Relaxed surfaces of Te3ScIn (R3m)

Miller indices refer to the conventional cell with roughly a = 4.2 Å, c = 32.7 Å. A slab's termination, or an adsorbate's site, needn't be the most stable one. Unless it was free, the lattice is the bulk crystal's, which may come from another functional.

A (0001) slab (1 In, 1 Sc and 3 Te atoms), relaxed in r2SCAN with the first atom held:
5
Lattice="4.3147 0 0 -2.1574 3.7367 0 0 0 22.1287" pbc="T T F"
Te 2.157 1.246 10.597
Te 0 0 7.463
Sc 0 2.491 8.895
In 2.157 1.246 13.315
Te 0 0 14.677

A (10-17) slab (10 In, 10 Sc and 30 Te atoms), relaxed in r2SCAN with the first 20 atoms held:
50
Lattice="8.6295 0 0 -2.1574 13.7041 0 0 0 29.3142" pbc="T T F"
Te 2.157 12.969 12.08
Te 6.472 12.969 12.08
Te 2.157 8.956 12.16
Te 6.472 8.956 12.16
Sc 0 10.885 12.184
Sc 4.315 10.885 12.184
In 2.157 3.761 13.216
In 6.472 3.761 13.216
Te 0 5.584 13.327
Te 4.315 5.584 13.327
Te 2.157 1.643 14.963
Te 6.472 1.643 14.963
Te 0 11.334 15.043
Te 4.315 11.334 15.043
Sc 2.157 13.262 15.067
Sc 6.472 13.262 15.067
In 0 6.138 16.099
In 4.315 6.138 16.099
Te 2.157 7.961 16.21
Te 6.472 7.961 16.21
Te 4.611 0.696 7.484
Te 8.326 0.699 7.487
In -0.004 13.399 7.664
Te 0.001 8.433 7.863
Te 4.316 6.898 8.87
Te -0.006 10.885 9.152
Te 4.313 11.016 9.185
Sc 2.507 8.896 9.392
Sc 6.123 8.899 9.391
In -0.044 1.32 10.214
In 4.355 1.323 10.207
Te 2.154 3.112 10.449
Te 6.473 3.186 10.444
Te 0 3.872 17.626
Te 4.315 3.852 17.611
Te 2.158 13.637 17.941
Te 6.471 13.61 17.94
Sc 2.123 1.824 17.953
Sc 6.506 1.827 17.963
In 2.153 8.49 19.084
In 6.472 8.516 19.136
Te 0.019 10.225 19.352
Te 4.291 10.218 19.353
Sc 0.005 4.306 20.404
Sc 4.307 4.314 20.379
Te 2.153 6.235 20.74
Te 6.473 6.232 20.745
Te 2.165 2.372 20.785
Te 6.462 2.382 20.791
In 2.156 12.228 20.813

A (1 0 -1 10) slab (6 In, 6 Sc and 18 Te atoms), relaxed in r2SCAN with the first 15 atoms held:
30
Lattice="4.3147 0 0 0 16.3378 0 0 0 30.0835" pbc="T T F"
Te 0 3.942 12.174
Te 0 10.381 12.286
In 2.157 8.567 12.498
Sc 2.157 1.908 12.644
Te 0 0.006 12.961
Te 2.157 6.79 14.592
Te 2.157 13.23 14.704
In 0 11.416 14.917
Sc 0 4.757 15.062
Te 2.157 2.855 15.379
Te 0 9.639 17.01
Te 0 16.079 17.122
In 2.157 14.265 17.335
Sc 2.157 7.606 17.481
Te 0 5.703 17.797
Te 0 4.71 7.385
In 2.157 2.92 7.903
Te 2.157 0.832 9.665
Te 2.157 7.524 9.835
In 0 5.724 10.092
Te 2.157 13.481 10.341
Sc 0 15.209 10.395
Te 2.157 12.285 19.219
In 0 0.866 19.842
Te 2.157 2.566 19.915
Sc 0 10.336 19.937
Te 2.157 8.463 20.23
Te 0 15.209 21.826
Sc 2.157 13.277 21.852
Te 0 11.472 22.591
